Relaxed structures from a DFT study of Zn on Al's site next to interstitial H in Al2O3 (R-3c)

They can include metastable forms, forms that only their symmetry keeps from distorting, and reference structures, such as a clean host or a free molecule. Many lattices were held, and may come from another functional. Learned potentials proposed many of the starting structures, and made any amorphous part.

A supercell with the defect (31 Al, 1 H, 48 O and 1 Zn atoms), relaxed in r2SCAN:
81
Lattice="4.7596 8.2438 0 9.5191 0 0 4.7596 -2.7479 -8.6642" pbc="T T T"
Al 14.313 -0.008 -8.456
Al 9.479 -0.016 -8.446
Al 11.898 4.145 -8.43
Al 16.661 4.143 -8.417
O 5.688 -1.384 -7.586
O 10.454 -1.345 -7.575
O 7.841 -0.116 -7.587
O 10.014 1.499 -7.634
O 15.011 1.491 -7.584
O 8.009 2.784 -7.573
O 12.918 2.867 -7.613
O 10.25 4.005 -7.576
O 15.035 4.054 -7.585
O 12.637 5.626 -7.587
O 17.392 5.609 -7.569
O 12.729 -0.174 -7.547
Zn 11.765 1.448 -7.054
Al 7.145 1.38 -6.739
Al 9.52 5.493 -6.735
Al 14.288 5.525 -6.737
Al 7.139 -1.378 -6.26
Al 9.514 2.747 -6.25
Al 14.323 2.821 -6.312
Al 11.902 -1.355 -6.23
H 13.412 0.706 -6.203
O 4.052 -1.483 -5.388
O 8.79 -1.493 -5.416
O 6.424 0.097 -5.397
O 13.519 1.306 -5.421
O 8.587 1.372 -5.405
O 6.411 2.639 -5.411
O 11.145 2.648 -5.375
O 8.789 4.237 -5.406
O 13.562 4.233 -5.415
O 10.98 5.492 -5.413
O 15.739 5.498 -5.407
O 11.169 0.064 -5.346
Al 9.514 -0.014 -4.57
Al 7.138 4.124 -4.57
Al 11.902 4.107 -4.586
Al 4.84 -0.072 -4.459
Al 11.844 1.349 -4.15
Al 7.154 1.376 -4.092
Al 9.52 5.469 -4.089
Al 14.28 5.49 -4.088
O 3.319 0.011 -3.253
O 12.638 2.822 -3.3
O 12.624 5.373 -3.258
O 8.059 -0.011 -3.248
O 10.232 1.25 -3.24
O 5.511 1.252 -3.223
O 7.865 2.862 -3.246
O 5.685 4.115 -3.248
O 10.44 4.116 -3.235
O 7.868 5.381 -3.242
O 10.261 6.954 -3.221
O 14.998 6.964 -3.224
Al 4.748 2.75 -2.42
Al 9.512 2.737 -2.415
Al 7.147 6.876 -2.413
Al 11.913 6.859 -2.395
Al 4.765 0.011 -1.891
Al 9.521 -0.004 -1.93
Al 7.135 4.123 -1.922
Al 11.885 4.118 -1.949
O 1.654 -0.113 -1.084
O 6.418 -0.105 -1.072
O 4.027 1.49 -1.08
O 8.794 1.482 -1.092
O 10.979 2.74 -1.094
O 6.223 2.758 -1.056
O 4.004 4.001 -1.134
O 8.79 4.007 -1.077
O 6.41 5.6 -1.061
O 11.171 5.61 -1.09
O 8.6 6.884 -1.106
O 13.351 6.874 -1.083
Al 4.718 5.491 -0.253
Al 9.523 5.514 -0.265
Al 2.374 1.37 -0.238
Al 7.156 1.374 -0.223

A supercell with the defect (31 Al, 1 H, 48 O and 1 Zn atoms), relaxed in HSE06:
81
Lattice="4.7596 8.2438 0 9.5191 0 0 4.7596 -2.7479 -8.6642" pbc="T T T"
Al 14.313 -0.008 -8.455
Al 9.478 -0.016 -8.445
Al 11.899 4.146 -8.429
Al 16.661 4.144 -8.415
O 5.689 -1.385 -7.585
O 10.454 -1.344 -7.575
O 7.84 -0.116 -7.587
O 10.014 1.5 -7.636
O 15.012 1.492 -7.586
O 8.009 2.785 -7.573
O 12.919 2.868 -7.615
O 10.25 4.005 -7.576
O 15.036 4.056 -7.585
O 12.637 5.627 -7.586
O 17.392 5.61 -7.569
O 12.729 -0.173 -7.546
Zn 11.765 1.45 -7.053
Al 7.145 1.38 -6.741
Al 9.521 5.494 -6.737
Al 14.288 5.526 -6.738
Al 7.139 -1.378 -6.259
Al 14.325 2.822 -6.314
Al 11.903 -1.355 -6.227
H 13.419 0.702 -6.202
Al 9.512 2.747 -6.249
O 4.053 -1.483 -5.388
O 8.79 -1.493 -5.416
O 6.425 0.097 -5.397
O 13.521 1.303 -5.426
O 8.587 1.372 -5.405
O 6.411 2.639 -5.411
O 11.145 2.647 -5.374
O 8.789 4.237 -5.406
O 13.563 4.232 -5.415
O 10.98 5.492 -5.413
O 15.739 5.498 -5.407
O 11.169 0.064 -5.345
Al 9.514 -0.015 -4.571
Al 7.138 4.124 -4.572
Al 11.902 4.106 -4.588
Al 4.842 -0.073 -4.458
Al 11.841 1.348 -4.147
Al 7.155 1.375 -4.091
Al 9.52 5.469 -4.088
Al 14.28 5.489 -4.087
O 3.32 0.011 -3.252
O 12.636 2.821 -3.301
O 12.624 5.372 -3.258
O 8.059 -0.012 -3.247
O 10.231 1.249 -3.239
O 5.511 1.252 -3.222
O 7.865 2.862 -3.246
O 5.684 4.115 -3.248
O 10.439 4.115 -3.235
O 7.868 5.381 -3.242
O 10.261 6.954 -3.221
O 14.998 6.964 -3.223
Al 4.747 2.75 -2.422
Al 9.511 2.737 -2.416
Al 7.147 6.876 -2.414
Al 11.913 6.858 -2.395
Al 4.766 0.012 -1.888
Al 9.521 -0.004 -1.929
Al 7.134 4.123 -1.921
Al 11.883 4.118 -1.948
O 1.654 -0.113 -1.084
O 6.419 -0.105 -1.072
O 4.027 1.49 -1.079
O 8.794 1.482 -1.091
O 10.978 2.74 -1.094
O 6.223 2.758 -1.056
O 4.003 4 -1.135
O 8.79 4.007 -1.077
O 6.41 5.6 -1.062
O 11.17 5.61 -1.09
O 8.6 6.885 -1.107
O 13.351 6.874 -1.083
Al 4.718 5.49 -0.255
Al 9.522 5.515 -0.267
Al 2.373 1.37 -0.238
Al 7.156 1.375 -0.223

A supercell with the defect (31 Al, 1 H, 48 O and 1 Zn atoms), relaxed in PBEsol:
81
Lattice="4.7596 8.2438 0 9.5191 0 0 4.7596 -2.7479 -8.6642" pbc="T T T"
Al 14.317 -0.005 -8.454
Al 9.48 -0.018 -8.444
Al 11.897 4.144 -8.428
Al 16.66 4.143 -8.415
O 5.689 -1.384 -7.586
O 10.457 -1.345 -7.575
O 7.841 -0.117 -7.587
O 10.011 1.499 -7.629
O 15.013 1.494 -7.586
O 8.012 2.786 -7.571
O 12.916 2.864 -7.608
O 10.248 4.005 -7.576
O 15.033 4.051 -7.586
O 12.637 5.627 -7.587
O 17.39 5.616 -7.569
O 12.735 -0.163 -7.53
Zn 11.759 1.454 -7.063
Al 7.146 1.38 -6.74
Al 9.521 5.494 -6.737
Al 14.289 5.522 -6.739
Al 7.14 -1.377 -6.259
Al 14.318 2.811 -6.306
Al 11.901 -1.356 -6.225
H 13.385 0.685 -6.224
Al 9.515 2.747 -6.247
O 4.052 -1.485 -5.388
O 8.792 -1.494 -5.416
O 6.426 0.098 -5.398
O 11.169 0.067 -5.351
O 13.513 1.3 -5.426
O 8.587 1.373 -5.404
O 6.41 2.636 -5.409
O 11.148 2.646 -5.378
O 8.789 4.238 -5.406
O 13.563 4.233 -5.414
O 10.979 5.493 -5.413
O 15.738 5.496 -5.407
Al 9.516 -0.013 -4.572
Al 7.138 4.123 -4.572
Al 11.903 4.108 -4.589
Al 4.84 -0.071 -4.464
Al 11.85 1.349 -4.155
Al 7.155 1.376 -4.089
Al 9.52 5.47 -4.086
Al 14.28 5.49 -4.086
O 3.321 0.011 -3.252
O 12.638 2.824 -3.3
O 12.624 5.372 -3.258
O 8.061 -0.01 -3.246
O 10.234 1.249 -3.241
O 5.512 1.251 -3.222
O 7.865 2.864 -3.244
O 5.687 4.116 -3.246
O 10.442 4.116 -3.237
O 7.867 5.38 -3.241
O 10.26 6.954 -3.218
O 14.997 6.966 -3.224
Al 4.749 2.749 -2.422
Al 9.514 2.738 -2.418
Al 7.146 6.878 -2.415
Al 11.914 6.859 -2.396
Al 4.766 0.009 -1.89
Al 9.522 -0.002 -1.928
Al 7.136 4.124 -1.918
Al 11.887 4.117 -1.948
O 1.655 -0.114 -1.084
O 6.419 -0.106 -1.073
O 4.029 1.49 -1.081
O 8.794 1.486 -1.088
O 10.98 2.74 -1.096
O 6.224 2.758 -1.053
O 4.007 4 -1.132
O 8.793 4.007 -1.076
O 6.41 5.601 -1.06
O 11.175 5.61 -1.089
O 8.597 6.883 -1.104
O 13.351 6.877 -1.082
Al 4.718 5.493 -0.254
Al 9.526 5.515 -0.265
Al 2.374 1.37 -0.241
Al 7.155 1.374 -0.224

A supercell with the defect (31 Al, 1 H, 48 O and 1 Zn atoms), relaxed in RPBE:
81
Lattice="4.7596 8.2438 0 9.5191 0 0 4.7596 -2.7479 -8.6642" pbc="T T T"
Al 14.318 -0.006 -8.455
Al 9.477 -0.021 -8.446
Al 11.897 4.145 -8.428
Al 16.661 4.144 -8.416
O 5.685 -1.386 -7.586
O 10.453 -1.345 -7.575
O 7.84 -0.114 -7.588
O 10.002 1.493 -7.627
O 15.015 1.49 -7.586
O 8.006 2.787 -7.571
O 12.918 2.872 -7.607
O 10.251 4.006 -7.576
O 15.037 4.058 -7.586
O 12.64 5.624 -7.587
O 17.393 5.608 -7.568
O 12.738 -0.174 -7.539
Zn 11.763 1.448 -7.076
Al 7.146 1.38 -6.741
Al 9.521 5.493 -6.737
Al 14.288 5.524 -6.739
Al 7.139 -1.378 -6.259
Al 14.322 2.818 -6.309
Al 11.902 -1.357 -6.226
H 13.398 0.701 -6.208
Al 9.515 2.747 -6.245
O 4.05 -1.482 -5.387
O 8.789 -1.49 -5.417
O 6.423 0.095 -5.398
O 11.168 0.063 -5.351
O 13.518 1.308 -5.421
O 8.59 1.373 -5.403
O 6.408 2.64 -5.408
O 11.145 2.65 -5.377
O 8.787 4.234 -5.405
O 13.562 4.231 -5.413
O 10.983 5.493 -5.413
O 15.742 5.497 -5.407
Al 9.516 -0.013 -4.573
Al 7.138 4.123 -4.571
Al 11.903 4.108 -4.589
Al 4.84 -0.073 -4.461
Al 11.847 1.35 -4.155
Al 7.155 1.376 -4.089
Al 9.52 5.469 -4.087
Al 14.28 5.49 -4.087
O 3.316 0.013 -3.253
O 12.64 2.82 -3.301
O 12.626 5.376 -3.259
O 8.057 -0.011 -3.247
O 5.514 1.255 -3.221
O 10.236 1.252 -3.241
O 7.866 2.861 -3.244
O 5.683 4.116 -3.246
O 10.437 4.115 -3.236
O 7.869 5.384 -3.241
O 10.262 6.95 -3.218
O 15 6.961 -3.224
Al 4.748 2.75 -2.423
Al 9.513 2.737 -2.418
Al 7.147 6.878 -2.416
Al 11.914 6.859 -2.396
Al 4.766 0.01 -1.89
Al 9.522 -0.003 -1.929
Al 7.136 4.124 -1.919
Al 11.886 4.117 -1.949
O 1.653 -0.111 -1.085
O 6.418 -0.102 -1.073
O 4.026 1.487 -1.081
O 8.793 1.48 -1.091
O 10.984 2.739 -1.097
O 6.228 2.758 -1.052
O 4.004 4.003 -1.134
O 8.789 4.01 -1.075
O 6.408 5.596 -1.058
O 11.173 5.606 -1.089
O 8.602 6.884 -1.106
O 13.355 6.876 -1.082
Al 4.716 5.491 -0.254
Al 9.526 5.516 -0.267
Al 2.373 1.369 -0.24
Al 7.157 1.374 -0.224
